Relaxed structures from a DFT study of the reaction Si-O + H2O → Si-OH + H-O of one molecule with one Si-O bond in organosilicate glass (SiCOH) with two methyl groups to three Si (modelled as Si27C18O45H54)

They can include metastable forms, forms that only their symmetry keeps from distorting, and reference structures, such as a clean host or a free molecule. Many lattices were held, and may come from another functional. Learned potentials proposed many of the starting structures, and made any amorphous part.

A cell of the film with the gas or its products, at a minimum along the reaction's path (18 C, 56 H, 46 O and 27 Si atoms), relaxed in r2SCAN+rVV10:
147
Lattice="12.1381 -0.1756 0.0355 -0.1779 12.2876 0.3125 0.0369 0.3095 12.2571" pbc="T T T"
H 9.227 3.127 0.363
H 10.927 4.901 0.423
H 3.964 9.754 0.357
O 0.888 7.33 0.476
Si 10.343 9.554 0.518
C 4.419 10.747 0.457
C 9.795 2.223 0.59
H 9.089 1.396 0.728
H 7.931 9.538 0.773
O 1.857 11.831 0.828
O 10.54 7.986 0.865
H 5.414 10.636 0.897
O 7.27 4.391 0.966
O 11.628 10.442 1.03
H 8.566 11.172 1.058
C 8.752 10.107 1.22
O 4.079 1.056 1.298
Si 5.527 1.758 1.369
C 11.059 5.276 1.442
Si 11.692 6.992 1.434
H 10.305 2.388 1.544
Si 3.331 11.807 1.493
O 4.806 6.503 1.717
O 6.656 0.649 1.778
H 10.089 5.227 1.946
H 11.763 4.609 1.952
H 8.728 9.922 2.296
O 5.629 2.989 2.444
Si 6.941 3.996 2.527
O -0.096 7.71 2.897
H 8.672 2.298 2.975
O 1.97 6.216 3.033
O 3.239 11.286 3.022
Si 5.503 6.552 3.158
O 6.58 5.363 3.329
O 6.427 10.601 3.291
C 8.315 3.216 3.436
H 2.824 5.958 3.421
O 6.206 7.986 3.388
O 2.208 8.92 3.351
H 11.553 11.734 3.438
Si 6.918 12.141 3.432
H 9.163 3.897 3.544
Si 1.341 7.58 3.634
O 8.525 12.167 3.591
H 0.72 1.469 3.896
H 10.951 10.156 3.931
H 2.369 2.074 4.094
Si 2.999 10.108 4.096
H 1.003 3.196 4.2
Si 5.976 9.354 4.219
O 4.331 6.303 4.278
C 11.116 11.183 4.276
O 6.423 0.55 4.412
C 1.337 2.182 4.45
H 7.96 2.96 4.438
O 4.426 9.53 4.614
Si 9.555 11.947 4.853
H 10.331 6.521 5.008
H 4.565 5.839 5.089
H 11.855 11.143 5.084
O 9.954 1.129 5.194
O 1.163 7.509 5.233
O 2.224 10.703 5.385
H 10.353 4.213 5.596
O 6.858 9.294 5.567
Si 5.855 0.431 5.937
H 10.441 8.019 5.932
C 10.597 6.934 5.986
O 8.847 10.974 5.951
O 4.106 12.37 6.141
H 5.697 2.848 6.236
Si 1.246 1.902 6.269
H 8.772 3.898 6.34
C 9.848 3.728 6.433
Si 0.233 6.83 6.368
O 0.666 5.26 6.535
Si 10.291 1.954 6.554
Si 7.54 10.314 6.65
O 1.834 0.445 6.685
H 9.91 6.521 6.728
Si 2.762 11.601 6.65
C 6.09 2.018 6.835
H 3.37 6.289 6.79
O 11.868 1.794 6.881
O 2.091 3.074 7.04
O 6.464 11.495 6.997
H 7.143 2.202 7.063
H 10.194 4.213 7.352
Si 1.759 4.582 7.554
H 4.211 4.916 7.573
C 3.331 5.568 7.616
O 0.637 7.573 7.745
O 9.422 1.319 7.775
H 5.536 1.998 7.78
H 8.471 8.409 7.808
H 3.858 9.781 7.847
C 7.984 9.334 8.134
C 3.125 10.552 8.11
H 3.386 6.156 8.538
H 2.224 10.056 8.479
H 7.084 9.063 8.696
H 8.664 9.859 8.807
H 3.536 11.152 8.928
O 1.06 4.536 9.022
Si 9.689 0.541 9.169
H 9.977 7.132 9.176
Si 0.183 8.011 9.225
O 12.024 9.438 9.169
O 10.589 11.64 9.151
H 7.237 11.877 9.363
H 6.787 4.146 9.488
H 11.005 5.829 9.806
C 10.828 6.91 9.829
Si 11.419 10.614 10.075
O 10.382 1.545 10.234
H 2.312 1.933 10.156
H 7.876 5.323 10.245
O 1.469 7.768 10.188
C 7.898 12.241 10.155
H 7.568 0.786 10.344
H 3.526 3.206 10.386
H 8.221 3.589 10.363
C 7.419 4.334 10.363
Si 1.256 4.101 10.579
H 6.226 7.791 10.585
C 2.564 2.823 10.744
H 10.534 7.197 10.844
H 8.031 11.44 10.888
O 0.476 11.523 10.88
O 10.357 10.001 11.147
O 11.953 3.413 11.162
O 1.61 5.428 11.445
Si 11.078 2.117 11.578
Si 1.849 7.016 11.568
C 6.19 7.872 11.676
H 4.566 11.474 11.707
H 2.699 2.521 11.787
O 5.128 5.25 11.836
O 3.413 7.294 11.847
Si 6.424 4.254 11.904
H 6.025 8.923 11.929
H 7.171 7.574 12.067
O 12.067 1.002 12.227
O 5.926 2.712 12.172
Si 4.862 6.786 12.345
Si 0.436 12.012 12.441

A cell of the film after the reaction (18 C, 56 H, 46 O and 27 Si atoms), relaxed in r2SCAN+rVV10:
147
Lattice="12.1381 -0.1756 0.0355 -0.1779 12.2876 0.3125 0.0369 0.3095 12.2571" pbc="T T T"
H 4.064 9.806 0.285
H 9.224 3.074 0.374
C 4.504 10.806 0.385
H 10.975 4.797 0.464
C 9.793 2.166 0.575
Si 10.491 9.491 0.558
O 1.939 11.876 0.644
H 9.087 1.334 0.673
O 10.855 7.916 0.69
O 1.135 6.983 0.754
H 5.493 10.712 0.839
O 7.377 4.365 0.855
O 11.775 10.408 1.013
H 8.126 9.289 1.053
O 4.11 1.113 1.21
Si 5.565 1.804 1.284
H 8.707 10.931 1.387
Si 3.377 11.862 1.381
H 10.289 2.293 1.542
C 10.993 5.213 1.476
Si 11.787 6.858 1.479
C 8.956 9.869 1.467
O 6.672 0.689 1.732
H 9.96 5.28 1.829
O 4.606 6.414 1.757
H 11.54 4.508 2.111
O 5.664 3.056 2.331
Si 6.99 4.046 2.426
H 2.495 6.271 2.493
H 9.031 9.624 2.53
O 3.202 11.341 2.904
H 8.66 2.316 2.984
O 12.011 7.434 2.993
O 6.657 5.462 3.13
Si 5.456 6.541 3.152
O 6.116 8.025 3.233
O 6.382 10.63 3.2
O 2.06 9.035 3.322
C 8.31 3.256 3.406
O 2.141 6.337 3.394
H 11.493 11.705 3.406
Si 6.882 12.16 3.39
H 9.172 3.916 3.534
O 8.486 12.17 3.585
Si 1.284 7.69 3.749
H 0.661 1.431 3.884
H 10.925 10.138 3.974
Si 2.947 10.202 4.008
H 2.313 2.036 4.077
Si 5.91 9.369 4.105
H 0.952 3.159 4.186
H 3.573 6.201 4.266
C 11.077 11.181 4.272
O 6.356 0.554 4.361
C 1.282 2.143 4.434
H 7.905 3.039 4.399
O 4.538 6.251 4.441
O 4.356 9.568 4.495
Si 9.507 11.932 4.847
H 10.332 6.607 5.13
H 11.829 11.185 5.069
O 9.9 1.11 5.201
O 1.083 7.678 5.336
O 2.192 10.816 5.292
O 6.784 9.304 5.459
H 10.397 4.203 5.587
O 4.25 0.128 5.845
Si 5.829 0.449 5.905
O 8.803 10.933 5.924
C 10.589 6.952 6.136
H 10.403 8.034 6.164
Si 1.202 1.886 6.257
H 5.655 2.861 6.261
H 8.79 3.944 6.298
C 9.857 3.732 6.411
Si 10.252 1.948 6.547
O 0.747 5.322 6.49
Si 0.239 6.873 6.47
Si 7.465 10.284 6.578
Si 2.729 11.622 6.616
O 1.792 0.439 6.703
C 6.106 2.024 6.805
H 3.897 5.564 6.769
H 9.915 6.465 6.842
O 11.826 1.773 6.876
O 6.422 11.487 6.939
H 7.168 2.224 6.966
O 2.055 3.064 6.996
H 10.204 4.202 7.339
Si 1.771 4.57 7.534
C 3.369 5.466 7.723
H 8.378 8.365 7.746
H 3.824 9.749 7.731
O 9.373 1.339 7.775
H 5.625 1.97 7.789
O 0.658 7.519 7.895
C 3.047 10.47 8.006
H 3.202 6.471 8.125
C 7.856 9.274 8.059
H 2.14 9.914 8.259
H 4.026 4.929 8.417
H 6.932 8.975 8.564
H 8.488 9.803 8.776
H 3.373 11.009 8.902
O 0.976 4.498 8.961
H 9.896 7.024 9.134
O 10.487 11.615 9.135
Si 9.64 0.56 9.166
O 11.871 9.383 9.202
Si 0.071 7.973 9.329
H 6.79 4.122 9.392
H 7.214 11.837 9.442
H 10.919 5.755 9.834
C 10.712 6.832 9.839
H 2.223 1.836 10.026
H 7.807 5.391 10.095
Si 11.329 10.616 10.074
O 10.402 1.548 10.202
H 3.479 3.078 10.168
H 8.28 3.689 10.245
C 7.425 4.375 10.247
C 7.855 12.304 10.196
H 7.495 0.883 10.289
O 1.264 7.816 10.424
Si 1.252 4.039 10.496
C 2.531 2.725 10.59
H 10.357 7.117 10.834
H 6.368 7.93 10.841
O 0.436 11.526 10.801
H 8.003 11.59 11.012
O 11.969 3.401 11.174
O 10.3 10.084 11.223
O 1.718 5.348 11.339
Si 11.084 2.097 11.562
H 2.722 2.431 11.626
Si 1.899 6.922 11.605
H 4.659 11.524 11.632
O 3.469 7.27 11.744
Si 6.484 4.261 11.818
O 5.183 5.255 11.827
C 6.258 7.877 11.93
O 5.986 2.716 12.075
O 12.069 0.974 12.202
H 7.198 7.493 12.344
H 6.111 8.892 12.305
Si 4.869 6.76 12.386
Si 0.483 12.011 12.362

A cell of the film after the gas was taken out (18 C, 54 H, 45 O and 27 Si atoms), relaxed in r2SCAN+rVV10:
144
Lattice="12.1381 -0.1756 0.0355 -0.1779 12.2876 0.3125 0.0369 0.3095 12.2571" pbc="T T T"
H 10.76 5.177 0.279
H 3.923 9.648 0.539
C 4.384 10.643 0.507
H 9.227 3.182 0.586
O 1.872 11.86 0.628
C 9.777 2.256 0.77
H 9.05 1.451 0.926
H 5.382 10.575 0.947
O 4.072 1.08 1.034
Si 10.609 9.35 0.969
O 7.055 4.584 1.067
C 11.285 5.217 1.237
O 4.591 6.839 1.198
O 11.665 10.571 1.233
Si 5.469 1.842 1.254
H 11.945 4.347 1.285
H 8.233 8.918 1.319
H 8.564 10.658 1.311
Si 0.091 6.949 1.41
Si 3.299 11.847 1.376
C 8.942 9.688 1.646
H 10.331 2.382 1.706
O 11.191 8.005 1.655
O 6.598 0.781 1.759
H 10.536 5.128 2.031
O 5.375 3.036 2.357
Si 6.487 4.231 2.574
O 1.024 6.79 2.73
H 8.937 9.693 2.739
Si 4.905 6.84 2.775
O 3.094 11.502 2.95
O 5.798 8.146 3.136
O 5.731 5.522 3.195
O 6.372 10.711 3.191
O 8.604 0.046 3.281
H 8.415 2.88 3.283
O 2.122 9.105 3.329
Si 6.822 12.255 3.409
H 11.437 11.911 3.481
O 3.523 6.866 3.607
C 7.846 3.721 3.691
Si 2.052 7.53 3.72
H 0.666 1.391 3.912
H 8.538 4.553 3.86
Si 2.891 10.339 4.043
H 10.898 10.333 4.034
Si 5.823 9.462 4.066
H 2.252 2.13 4.161
H 0.797 3.132 4.235
H 10.845 6.013 4.315
C 11.017 11.379 4.338
O 6.27 0.577 4.405
C 1.205 2.146 4.486
O 4.329 9.804 4.579
H 7.45 3.41 4.662
H 10.725 7.734 4.699
Si 9.409 12.065 4.88
C 10.845 6.737 5.136
O 1.542 7.39 5.238
H 11.749 11.391 5.151
O 9.715 1.203 5.34
O 2.08 10.879 5.324
O 6.774 9.241 5.351
H 9.973 6.538 5.767
O 4.158 0.152 5.907
Si 5.753 0.389 5.947
O 8.698 10.977 5.859
H 10.096 4.19 6.001
Si 0.267 6.818 6.074
Si 1.114 1.884 6.308
H 5.686 2.778 6.476
O 0.612 5.276 6.471
Si 7.412 10.226 6.498
H 3.742 5.567 6.725
Si 2.637 11.639 6.669
O 1.707 0.449 6.782
Si 10.14 1.876 6.761
C 9.649 3.645 6.837
H 8.568 3.801 6.813
O 11.743 1.765 6.937
O 6.298 11.353 6.896
C 6.105 1.885 6.952
O 1.982 3.067 7.022
H 7.176 2.026 7.113
O 0.145 7.73 7.407
Si 1.649 4.574 7.523
H 8.708 8.515 7.589
C 3.214 5.531 7.685
H 3.668 9.687 7.716
H 10.044 4.081 7.762
O 9.4 1.032 7.938
H 5.629 1.781 7.934
C 7.904 9.182 7.917
H 3.017 6.56 8.003
C 2.954 10.455 8.032
H 7.063 8.565 8.244
H 2.028 9.96 8.338
H 3.882 5.072 8.424
H 8.275 9.76 8.767
O 0.832 4.487 8.929
H 3.364 10.967 8.909
H 9.687 6.907 8.972
Si 11.999 7.748 9.02
O 11.722 9.341 9.237
Si 9.409 0.42 9.435
H 7.15 4.277 9.558
H 10.806 5.674 9.583
C 10.567 6.742 9.602
H 6.94 11.827 9.581
O 10.057 11.303 9.721
O 1.222 7.526 9.781
H 2.067 1.811 9.998
H 3.32 3.056 10.148
H 6.282 7.781 10.115
H 7.156 1.071 10.162
C 7.505 12.411 10.315
O 10.158 1.463 10.424
H 8.132 5.454 10.439
Si 11.184 10.35 10.366
Si 1.098 4.018 10.463
C 7.667 4.466 10.506
C 2.37 2.699 10.564
H 8.463 3.721 10.602
H 10.296 7.025 10.625
O 0.253 11.433 10.948
O 11.798 3.394 11.112
Si 1.823 6.932 11.152
O 3.404 7.254 11.151
C 6.153 7.974 11.184
O 1.586 5.339 11.284
H 5.933 9.038 11.313
H 7.496 11.866 11.266
H 2.558 2.403 11.599
O 5.17 5.333 11.578
O 10.547 9.484 11.595
Si 10.965 2.117 11.668
H 7.109 7.764 11.677
H 4.52 11.236 11.71
Si 6.463 4.385 11.889
Si 4.817 6.906 11.86
O 5.972 2.835 12.109
O 12.041 1.046 12.246
O 1.088 7.644 12.407
Si 0.378 12.044 12.456

A cell of the film with the gas or its products, at a minimum along the reaction's path (18 C, 56 H, 46 O and 27 Si atoms), relaxed in r2SCAN+rVV10:
147
Lattice="12.0142 -0.9735 0.2358 -0.9962 12.2226 0.3549 0.2379 0.334 12.0871" pbc="T T T"
O 0.573 6.177 0.287
H 6.397 2.625 0.456
H 3.627 1.71 0.615
Si 2.032 5.532 0.572
H 8.116 2.426 0.797
O 4.15 8.762 0.96
O 5.041 4.506 1.167
Si 11.26 5.461 1.424
H 10.033 9.702 1.444
H 5.166 5.416 1.476
H 9.239 11.273 1.632
O 8.005 6.004 1.824
H -0.378 8.754 1.978
O 10.853 4.085 2.193
O 2.216 5.412 2.164
C 9.778 10.486 2.165
H 11.436 1.042 2.361
O 5.796 7.287 2.388
C -0.53 7.77 2.432
Si 4.671 8.462 2.446
H 9.709 1.354 2.534
H 10.706 10.924 2.541
Si 7.31 6.987 2.885
H 1.624 9.743 2.938
C 10.673 1.42 3.049
O 8.121 8.365 3.036
H 0.319 7.558 3.091
O 5.278 9.821 3.067
H 3.388 2.787 3.316
H 10.597 6.852 3.308
H 7.288 3.642 3.356
O 3.467 7.94 3.384
H 0.683 11.167 3.409
Si 11.039 3.158 3.523
Si 8.769 9.774 3.527
H 7.61 1.93 3.68
Si 2.06 4.838 3.675
C 1.505 10.51 3.707
H 2.422 11.108 3.722
O 0.55 4.271 3.842
H 5.784 0.282 3.901
H 10.638 0.761 3.922
H 4.351 4.14 3.897
C 3.392 3.624 4.019
O 7.544 10.751 3.997
H 1.132 2.001 4.054
C 7.352 2.887 4.146
O 7.269 6.196 4.283
Si 6.008 10.386 4.414
H 0.67 0.35 4.495
H 6.357 2.78 4.59
O 10.039 3.663 4.698
O 2.223 6.087 4.719
H 2.317 0.913 4.806
C 1.268 1.218 4.796
O 9.699 9.491 4.83
Si 3.106 7.419 4.878
H 3.33 3.24 5.041
C 5.085 11.831 5.065
H 6.673 0.181 5.429
Si 8.612 3.335 5.413
O -0.269 9.021 5.414
Si 1.191 9.739 5.354
O 6.065 9.184 5.52
O 2.29 8.574 5.648
H 4.177 11.487 5.574
O 9.355 7.004 5.699
O 4.455 7.12 5.731
Si 7.953 6.207 5.752
Si 10.185 8.377 5.895
O 8.181 4.692 6.227
Si 0.678 1.715 6.463
O 8.743 2.145 6.5
Si 5.64 7.951 6.47
O 1.305 10.841 6.532
H 7.883 11.229 6.505
O 11.099 1.026 6.625
O 6.907 6.968 6.725
H 4.99 4.81 6.823
O 1.434 3.043 7.043
Si 9.619 1.031 7.301
H 5.805 3.303 7.258
H 1.297 6.18 7.299
O 9.983 8.964 7.381
O 0.948 0.48 7.498
C 7.84 11.599 7.533
H 4.071 3.495 7.566
C 5.033 4.015 7.572
H 2.956 5.732 7.701
O 5.181 8.454 7.934
H 6.794 11.609 7.859
H 3.97 0.368 8.002
Si 0.894 11.386 8.015
C 1.923 5.697 8.056
H 8.387 10.881 8.151
H 11.24 6.325 8.292
Si 1.314 3.99 8.37
O 0.025 10.247 8.789
O 9.73 1.442 8.87
Si 10.56 8.602 8.873
C 2.439 11.81 8.912
O 11.772 3.116 9.045
H 1.853 6.289 8.977
H 3.106 10.947 9.013
H 9.65 6.33 9.053
C 10.648 6.782 9.094
Si 5.496 4.64 9.248
O 5.476 6.26 9.369
Si 5.624 7.86 9.389
O 2.154 3.246 9.561
O 6.965 4.045 9.589
O 7.148 8.289 9.694
Si 10.516 2.482 9.847
O 9.56 9.33 9.929
H 2.216 12.207 9.905
H 11.102 6.493 10.047
O 9.513 3.705 10.208
O 4.495 4.121 10.434
O 4.653 8.536 10.487
H 1.569 9.068 10.545
H 7.195 11.283 10.525
Si 8.168 9.046 10.714
Si 8.036 3.998 10.805
Si 3.085 3.439 10.877
H 11.732 0.766 11.111
H 4.087 1.209 11.161
C 11.081 1.61 11.368
O 8.028 5.507 11.417
H 2.304 10.449 11.373
C 7.454 10.613 11.351
C 2.092 9.379 11.454
H 7.582 1.734 11.658
C 3.401 1.841 11.73
Si 3.64 8.445 11.747
H 10.229 1.224 11.936
H 2.475 1.282 11.903
O 2.342 4.439 11.923
H 6.55 10.421 11.938
H 11.64 2.294 12.015
O 3.385 6.865 12.046
O 8.497 8.042 11.956
H 8.175 11.135 11.987
C 7.603 2.743 12.084
H 5.188 4.917 12.291
H 1.408 9.238 12.297
O 10.367 6.201 12.421
Si 8.788 6.518 12.396

A cell of the film with the gas or its products, at a minimum along the reaction's path (18 C, 56 H, 46 O and 27 Si atoms), relaxed in r2SCAN+rVV10:
147
Lattice="12.0142 -0.9735 0.2358 -0.9962 12.2226 0.3549 0.2379 0.334 12.0871" pbc="T T T"
O 2.428 4.133 0.253
O 0.523 5.999 0.324
Si 8.519 6.127 0.441
H 1.206 8.965 0.575
Si 2.058 5.641 0.702
H 7.086 10.05 0.736
O 4.231 8.755 1.089
Si 11.193 5.303 1.449
H 10.078 9.692 1.514
H 9.207 11.223 1.639
O 8.147 6.073 2.023
H 11.31 7.732 1.954
C 9.802 10.5 2.2
O 2.235 5.783 2.297
O 10.919 4.01 2.395
C 11.374 6.797 2.519
H 10.715 11.003 2.528
H 11.703 1.053 2.624
O 5.875 7.314 2.557
Si 4.783 8.51 2.574
H 0.321 7.751 2.81
H 9.972 1.215 2.921
Si 7.38 7.015 3.066
H 1.574 9.842 3.064
O 5.446 9.879 3.122
H 3.597 3.132 3.196
O 8.168 8.409 3.226
H 10.589 6.807 3.282
C 10.961 1.378 3.361
O 3.591 8.11 3.583
Si 8.861 9.821 3.627
H 0.549 11.199 3.554
Si 11.225 3.157 3.746
H 7.529 3.491 3.669
H 4.547 4.534 3.719
Si 2.197 5.083 3.766
C 1.423 10.604 3.835
H 2.299 11.262 3.831
C 3.639 3.952 3.92
H 5.851 0.289 4.016
O 0.755 4.378 3.968
H 7.883 1.8 4.07
O 7.664 10.832 4.115
H 11.052 0.746 4.249
H 1.574 2.33 4.502
C 7.608 2.772 4.492
O 7.319 6.197 4.454
Si 6.132 10.421 4.501
H 1.286 0.608 4.773
H 6.617 2.673 4.948
H 3.727 3.532 4.924
O 2.313 6.262 4.887
O 9.843 9.548 4.893
O 10.27 3.669 4.958
Si 3.196 7.595 5.066
C 1.729 1.511 5.202
C 5.127 11.807 5.163
H 2.802 1.33 5.313
O -0.223 8.984 5.534
Si 1.175 9.818 5.484
H 6.64 0.136 5.597
O 6.221 9.203 5.592
H 4.202 11.399 5.589
Si 8.861 3.349 5.714
O 9.381 7.085 5.823
O 2.368 8.761 5.811
Si 8.017 6.234 5.918
O 4.502 7.269 5.964
Si 10.245 8.433 5.992
O 8.336 4.737 6.41
H 7.96 11.33 6.462
Si 5.76 8.051 6.628
O 1.145 10.934 6.65
O 11.307 0.8 6.789
Si 0.898 1.826 6.809
H 5.354 4.599 6.755
O 9.091 2.246 6.884
O 6.96 6.985 6.895
H 0.745 6.388 7.066
H 3.661 4.801 7.213
O 1.285 3.275 7.443
Si 9.838 0.915 7.478
H 4.476 3.264 7.52
C 4.607 4.354 7.517
O 10.028 9.078 7.453
C 7.888 11.607 7.517
H 2.374 6.263 7.737
H 6.834 11.69 7.796
O 1.337 0.661 7.876
C 1.314 6.123 7.962
O 5.37 8.678 8.067
H 8.326 10.788 8.094
Si 0.973 11.38 8.21
H 6.914 1.462 8.304
H 10.911 6.381 8.413
H 3.3 12.028 8.36
Si 0.939 4.425 8.549
H 1.056 6.828 8.76
H 3.096 10.356 8.886
C 2.658 11.358 8.945
Si 10.484 8.73 8.988
O -0.045 10.354 8.968
O 10.029 1.105 9.086
O 11.386 3.363 9.206
Si 5.248 4.857 9.169
C 10.448 6.912 9.25
O 6.758 4.28 9.28
H 9.409 6.559 9.312
C 6.777 1.452 9.39
O 5.209 6.451 9.431
Si 5.568 8.015 9.549
H 5.705 1.339 9.592
H 7.292 0.577 9.796
O 1.818 4.108 9.878
Si 10.356 2.404 10.02
O 7.081 8.268 10.034
O 9.431 9.488 9.971
H 2.699 11.681 9.986
Si 7.368 3.036 10.127
O 8.965 3.208 10.232
H 10.953 6.595 10.167
H 2.848 1.332 10.309
O 4.414 4.122 10.382
O 4.537 8.754 10.555
Si 2.946 3.68 10.938
Si 8.195 9.044 10.935
H 1.484 9.376 10.896
C 2.934 1.869 11.259
H 6.492 10.767 11.319
H 11.817 1.098 11.493
C 11.042 1.858 11.637
H 8.124 11.401 11.603
O 6.838 3.156 11.701
H 5.881 3.303 11.749
O 7.633 5.72 11.666
C 7.472 10.534 11.748
H 3.844 1.529 11.766
C 2.066 9.567 11.802
H 2.079 1.584 11.881
H 7.385 4.796 11.883
Si 3.616 8.586 11.882
H 2.263 10.641 11.866
O 3.289 7 12.041
O 8.799 8.004 12.037
H 11.478 2.701 12.183
H 10.253 1.43 12.263
O 10.235 5.794 12.446

A cell of the film after the reaction (18 C, 56 H, 46 O and 27 Si atoms), relaxed in r2SCAN+rVV10:
147
Lattice="12.0142 -0.9735 0.2358 -0.9962 12.2226 0.3549 0.2379 0.334 12.0871" pbc="T T T"
H 2.221 1.184 0.217
O 2.427 4.174 0.307
O 0.502 6.023 0.295
Si 8.482 6.063 0.448
H 6.741 9.965 0.525
H 1.161 8.992 0.561
Si 2.036 5.684 0.707
O 4.171 8.794 1.103
Si 11.173 5.302 1.426
H 9.963 9.705 1.396
H 9.264 11.305 1.677
H 11.215 7.744 1.863
O 8.089 6.029 2.018
C 9.803 10.482 2.151
O 2.173 5.872 2.307
O 10.93 4.023 2.395
C 11.309 6.828 2.455
O 5.847 7.331 2.504
H 10.78 10.862 2.463
H 11.712 1.066 2.611
Si 4.754 8.526 2.571
H 0.256 7.826 2.744
H 9.983 1.224 2.925
Si 7.338 7.014 3.038
H 3.537 3.16 3.074
H 1.58 9.861 3.052
O 5.432 9.89 3.113
H 10.525 6.836 3.219
O 8.156 8.391 3.174
C 10.976 1.389 3.356
H 7.558 3.583 3.581
H 4.532 4.545 3.557
O 3.596 8.113 3.614
Si 8.859 9.801 3.575
H 0.615 11.248 3.577
Si 11.231 3.167 3.746
C 3.63 3.97 3.805
Si 2.191 5.113 3.751
C 1.462 10.608 3.842
H 7.862 1.872 3.936
H 2.364 11.229 3.853
H 5.865 0.308 3.962
O 0.755 4.402 3.978
O 7.674 10.822 4.066
H 11.075 0.755 4.243
C 7.596 2.836 4.381
O 7.248 6.223 4.442
Si 6.141 10.442 4.475
H 1.613 2.398 4.611
H 1.345 0.661 4.803
H 6.589 2.747 4.803
H 3.774 3.535 4.796
O 9.838 9.518 4.842
O 10.254 3.675 4.944
O 2.352 6.24 4.922
Si 3.208 7.592 5.097
C 5.167 11.856 5.126
C 1.748 1.555 5.286
H 2.819 1.389 5.442
H 6.709 0.212 5.52
O -0.221 8.951 5.461
Si 1.17 9.799 5.471
O 6.223 9.235 5.58
H 4.256 11.469 5.599
Si 8.824 3.354 5.656
O 9.382 7.043 5.736
O 2.358 8.746 5.835
Si 7.994 6.239 5.883
Si 10.247 8.389 5.924
O 4.519 7.296 5.998
O 8.288 4.734 6.371
H 7.973 11.297 6.41
Si 5.782 8.092 6.631
O 1.086 10.905 6.643
H 5.449 4.775 6.713
O 11.269 0.844 6.791
O 9.01 2.217 6.797
Si 0.852 1.81 6.869
O 6.993 7.031 6.89
H 3.732 4.61 7.104
Si 9.776 0.916 7.435
H 4.834 3.256 7.387
C 4.743 4.349 7.43
H 1.057 6.294 7.439
O 10.023 9.005 7.396
C 7.879 11.579 7.461
O 1.26 3.215 7.582
H 6.819 11.633 7.727
O 1.21 0.583 7.892
O 5.406 8.739 8.07
H 8.334 10.778 8.051
H 6.805 1.66 8.177
Si 0.903 11.333 8.207
H 2.57 6.028 8.305
H 3.21 12.038 8.335
C 1.484 5.952 8.388
H 11.022 6.302 8.379
Si 0.897 4.254 8.786
Si 10.459 8.632 8.929
H 3.057 10.371 8.893
C 2.59 11.36 8.935
O 9.896 1.104 9.048
O -0.084 10.267 8.954
Si 5.118 4.893 9.15
H 9.433 6.421 9.123
C 6.585 1.573 9.246
H 1.163 6.641 9.178
C 10.459 6.81 9.168
O 11.304 3.319 9.266
H 5.501 1.491 9.376
O 5.04 6.498 9.362
Si 5.495 8.031 9.538
H 7.034 0.645 9.611
O 6.633 4.436 9.551
O 9.366 9.352 9.895
Si 10.19 2.393 10.008
H 2.626 11.705 9.969
O 8.821 3.252 10.095
H 10.886 6.504 10.129
O 7.014 8.115 10.08
Si 7.218 3.027 10.18
O 1.544 3.67 10.162
O 4.11 4.184 10.193
O 4.505 8.807 10.555
H 3.184 1.199 10.723
H 7.404 5.518 10.85
Si 8.154 8.953 10.899
H 1.447 9.425 10.883
H 6.723 10.927 10.983
Si 2.886 3.587 11.064
H 11.505 1.081 11.622
C 3.217 1.862 11.593
C 10.705 1.825 11.681
O 6.728 2.84 11.728
C 7.469 10.483 11.652
O 7.566 5.54 11.809
C 2.024 9.607 11.794
H 8.264 11.221 11.794
Si 3.575 8.631 11.88
H 2.22 10.68 11.875
O 3.262 7.042 12.035
O 8.766 7.93 12.016
H 4.206 1.778 12.056
H 9.846 1.383 12.2
H 11.061 2.665 12.285
H 6.898 3.632 12.263
O 10.193 5.734 12.434
